Relaxed surfaces of Co17Ni12 (I-43m)

Miller indices refer to the conventional cell with roughly a = 8.6 Å. A slab's termination, or an adsorbate's site, needn't be the most stable one. Unless it was free, the lattice is the bulk crystal's, which may come from another functional.

A (110) slab (34 Co and 24 Ni atoms, net moment 80.9 μB), relaxed in r2SCAN:
58
Lattice="7.4199 0 0 -2.4733 6.9955 0 0 0 24.9214" pbc="T T F"
Ni 5.175 0.056 7.19
Co 3.874 3.447 7.207
Co 1.958 4.801 7.207
Ni -1.673 4.898 7.19
Co 1.621 2.292 7.525
Ni 6.143 2.324 7.519
Ni 0.143 6.567 7.519
Ni 0.212 0.3 7.739
Co 3.869 1.528 8.256
Co 0.151 4.157 8.256
Co 3.852 5.448 8.361
Co 1.986 0.877 9.428
Co 0.164 2.165 9.428
Co 5.109 3.489 9.389
Co 1.587 5.98 9.389
Ni 5.836 0.695 9.473
Co 2.488 3.518 9.465
Ni -1.29 5.734 9.473
Co 3.868 1.548 10.577
Co 0.17 4.163 10.577
Co 3.884 5.493 10.586
Ni 0.223 0.316 11.178
Ni 6.143 2.394 11.351
Ni 0.21 6.59 11.351
Co 1.626 2.3 11.545
Co 3.89 3.476 11.666
Co 1.981 4.826 11.666
Ni 5.164 0.14 11.863
Ni -1.589 4.916 11.863
Ni 3.358 1.418 13.058
Ni 0.218 3.638 13.058
Co 6.927 1.329 13.256
Co -1.057 6.974 13.256
Co 4.1 5.798 13.376
Ni 5.156 3.092 13.571
Ni 1.196 5.892 13.571
Ni 2.697 3.814 13.743
Co 5.116 0.665 14.344
Co 1.411 1.995 14.335
Co -1.078 5.045 14.344
Ni 3.656 2.236 15.449
Ni 0.89 4.193 15.449
Co 0.015 0.021 15.456
Co 6.534 2.482 15.533
Co 4.46 4.375 15.493
Co 2.638 5.663 15.493
Co 0.162 6.987 15.533
Co 1.379 1.95 16.56
Co 5.097 0.66 16.666
Co -1.077 5.026 16.666
Ni 2.686 3.798 17.183
Ni 5.09 3.069 17.402
Ni 1.197 5.822 17.402
Co 4.094 5.79 17.396
Co 6.905 1.304 17.714
Ni 3.274 1.4 17.732
Ni 0.229 3.554 17.732
Co -1.073 6.945 17.714

A (110) slab with O added as an adsorbate (34 Co, 24 Ni and 1 O atoms, net moment 80.9 μB), relaxed in r2SCAN with the first 29 atoms held:
59
Lattice="7.4199 0 0 -2.4733 6.9955 0 0 0 24.9214" pbc="T T F"
Ni 5.175 0.056 5.94
Ni -1.673 4.898 5.94
Co 3.874 3.447 5.957
Co 1.958 4.801 5.957
Co 1.621 2.292 6.275
Ni 6.143 2.324 6.269
Ni 0.143 6.567 6.269
Ni 0.212 0.3 6.489
Co 3.869 1.528 7.006
Co 0.151 4.157 7.006
Co 3.852 5.448 7.111
Co 5.109 3.489 8.139
Co 1.587 5.98 8.139
Ni 5.836 0.695 8.223
Co 1.986 0.877 8.178
Co 0.164 2.165 8.178
Co 2.488 3.518 8.215
Ni -1.29 5.734 8.223
Co 3.868 1.548 9.327
Co 0.17 4.163 9.327
Co 3.884 5.493 9.336
Ni 0.223 0.316 9.928
Ni 6.143 2.394 10.101
Ni 0.21 6.59 10.101
Co 1.626 2.3 10.295
Co 3.89 3.476 10.416
Co 1.981 4.826 10.416
Ni 5.164 0.14 10.613
Ni -1.589 4.916 10.613
Ni 3.352 1.419 11.804
Ni 0.22 3.634 11.804
Co 6.939 1.331 12.013
Co -1.058 6.986 12.013
Co 4.099 5.796 12.118
Ni 5.155 3.091 12.323
Ni 1.196 5.891 12.323
Ni 2.697 3.814 12.492
Co 5.118 0.661 13.068
Co 1.414 2 13.122
Co -1.083 5.046 13.068
Co 0.005 0.006 14.206
Ni 3.646 2.237 14.187
Ni 0.893 4.183 14.187
Co 6.532 2.471 14.317
Co 4.462 4.389 14.253
Co 2.651 5.67 14.253
Co 0.153 6.982 14.317
Co 5.11 0.693 15.358
Co 1.311 1.854 15.36
Co -1.05 5.048 15.358
Ni 2.656 3.757 15.902
Ni 5.077 3.101 16.173
Ni 1.231 5.821 16.173
Co 4.026 5.694 16.326
Ni 3.281 1.375 16.459
Ni 0.202 3.552 16.459
Co 6.814 1.318 16.642
Co -1.029 6.864 16.642
O 4.828 6.827 17.613

A (100) slab (51 Co and 36 Ni atoms, net moment 122.1 μB), relaxed in r2SCAN with the first 32 atoms held:
87
Lattice="8.5677 0 0 0 8.5677 0 0 0 26.5191" pbc="T T F"
Ni 1.212 1.212 10.941
Ni 7.356 7.356 10.941
Co 4.284 4.284 11.294
Ni 7.356 1.212 11.646
Ni 1.212 7.356 11.646
Co 5.068 1.869 12.078
Co 6.699 3.5 12.078
Co 1.869 5.068 12.078
Co 3.5 6.699 12.078
Ni 3.072 0.353 12.506
Ni 0.353 3.072 12.506
Ni 8.215 5.496 12.506
Ni 5.496 8.215 12.506
Co 2.793 2.793 12.785
Co 5.775 5.775 12.785
Co 0.784 0.784 13.162
Co 7.784 7.784 13.162
Co 5.068 3.5 13.709
Co 3.5 5.068 13.709
Co 7.077 1.491 14.087
Co 1.491 7.077 14.087
Ni 4.636 1.212 14.366
Ni 7.356 3.931 14.366
Ni 1.212 4.636 14.366
Ni 3.931 7.356 14.366
Co 2.415 0.784 14.794
Co 0.784 2.415 14.794
Co 7.784 6.152 14.794
Co 6.152 7.784 14.794
Ni 3.072 3.072 15.225
Ni 5.496 5.496 15.225
Co 0 0 15.578
Co 0 0 7.305
Ni 5.66 2.908 7.594
Ni 2.908 5.66 7.594
Co 6.218 0.548 7.717
Co 8.019 2.35 7.717
Co 0.548 6.218 7.717
Co 2.35 8.019 7.717
Ni 4.001 1.178 8.29
Ni 1.178 4.001 8.29
Ni 7.39 4.566 8.29
Ni 4.566 7.39 8.29
Co 1.606 1.606 8.594
Co 6.962 6.962 8.594
Co 3.473 3.473 8.681
Co 5.095 5.095 8.681
Co 7.759 0.808 9.399
Co 0.808 7.759 9.399
Co 5.789 2.779 9.883
Co 2.779 5.789 9.883
Ni 5.513 0.336 10.071
Ni 8.232 3.055 10.071
Ni 0.336 5.513 10.071
Ni 3.055 8.232 10.071
Co 3.513 1.906 10.492
Co 1.906 3.513 10.492
Co 6.662 5.055 10.492
Co 5.055 6.662 10.492
Ni 5.492 3.075 15.916
Ni 3.075 5.492 15.916
Co 6.19 0.773 16.373
Co 7.795 2.378 16.373
Co 0.773 6.19 16.373
Co 2.378 7.795 16.373
Ni 3.951 1.242 16.806
Ni 1.242 3.951 16.806
Ni 7.325 4.617 16.806
Ni 4.617 7.325 16.806
Co 1.479 1.479 16.963
Co 7.089 7.089 16.963
Co 3.497 3.497 17.505
Co 5.071 5.071 17.505
Co 7.762 0.806 18.192
Co 5.878 2.689 18.24
Co 2.689 5.878 18.24
Co 0.806 7.762 18.192
Ni 5.47 0.277 18.579
Ni 8.29 3.098 18.579
Ni 0.277 5.47 18.579
Ni 3.098 8.29 18.579
Co 3.726 1.909 19.113
Co 1.909 3.726 19.113
Co 6.658 4.841 19.113
Co 4.841 6.658 19.113
Ni 1.388 1.388 19.246
Ni 7.18 7.18 19.246

A (211) slab (51 Co and 36 Ni atoms, net moment 122.3 μB), relaxed in r2SCAN with the first 29 atoms held:
87
Lattice="7.4199 0 0 0 12.1166 0 0 0 23.8587" pbc="T T F"
Ni 0.204 4.135 10.508
Ni 0.204 7.981 10.508
Co 0.109 0 10.916
Co 4.947 0 10.916
Co 6.341 2.262 10.89
Co 6.341 9.854 10.89
Ni 2.677 3.637 11.037
Ni 2.677 8.48 11.037
Ni 5.15 4.345 11.204
Ni 5.15 7.772 11.204
Co 2.647 1.154 11.582
Ni 3.344 6.058 11.618
Co 2.647 10.963 11.582
Co 6.931 6.058 11.802
Co 4.457 2.262 12.223
Co 4.457 9.854 12.223
Ni 0.871 2.422 12.315
Ni 0.871 9.695 12.315
Co 1.394 4.905 12.468
Co 1.394 7.212 12.468
Co 6.341 1.109 12.889
Co 6.341 11.008 12.889
Ni 1.196 0 13.137
Co 5.12 6.058 13.082
Co 6.559 3.95 13.197
Co 6.559 8.167 13.197
Ni 3.669 4.135 13.304
Ni 3.669 7.981 13.304
Co 4.086 0 13.351
Ni 5.148 2.021 7.244
Ni 5.148 10.095 7.244
Co 3.846 3.915 7.358
Co 3.846 8.201 7.358
Ni 0.279 2.45 7.638
Co 5.072 6.058 7.618
Ni 0.279 9.666 7.638
Co 2.506 6.058 7.725
Ni 2.679 1.681 7.769
Ni 2.679 10.436 7.769
Co 0.217 4.921 7.988
Co 0.217 7.195 7.988
Ni 0.867 0 8.156
Co 4.436 0 8.176
Co 1.997 3.78 8.698
Co 1.997 8.336 8.698
Ni 5.847 3.696 8.796
Ni 5.847 8.421 8.796
Co 6.369 1.135 8.978
Co 6.369 10.982 8.978
Co 3.869 4.939 9.393
Co 3.869 7.178 9.393
Co 2.679 0 9.572
Co 4.077 2.19 9.645
Ni 6.25 6.058 9.611
Co 4.077 9.927 9.645
Ni 1.19 1.914 9.82
Ni 1.19 10.203 9.82
Co 1.543 6.058 9.899
Ni 2.678 1.913 14.031
Ni 2.678 10.204 14.031
Co 1.356 3.8 14.411
Co 0.06 6.058 14.382
Co 2.62 6.058 14.414
Co 1.356 8.317 14.411
Ni 5.145 2.428 14.547
Ni 5.145 9.688 14.547
Ni 0.193 1.691 14.667
Ni 0.193 10.425 14.667
Ni 5.752 0 15.092
Co 5.192 4.864 15.078
Co 5.192 7.252 15.078
Co 2.032 0 15.346
Ni 3.353 3.656 15.74
Ni 3.353 8.461 15.74
Co 6.96 3.724 15.865
Co 6.96 8.392 15.865
Co 3.832 1.226 16.087
Co 3.832 10.89 16.087
Co 1.467 4.932 16.426
Co 1.467 7.184 16.426
Co 1.58 2.207 16.494
Ni 3.714 6.058 16.521
Co 1.58 9.909 16.494
Co 0.195 0 16.554
Co 6.604 6.058 16.591
Ni 6.132 1.763 16.672
Ni 6.132 10.354 16.672
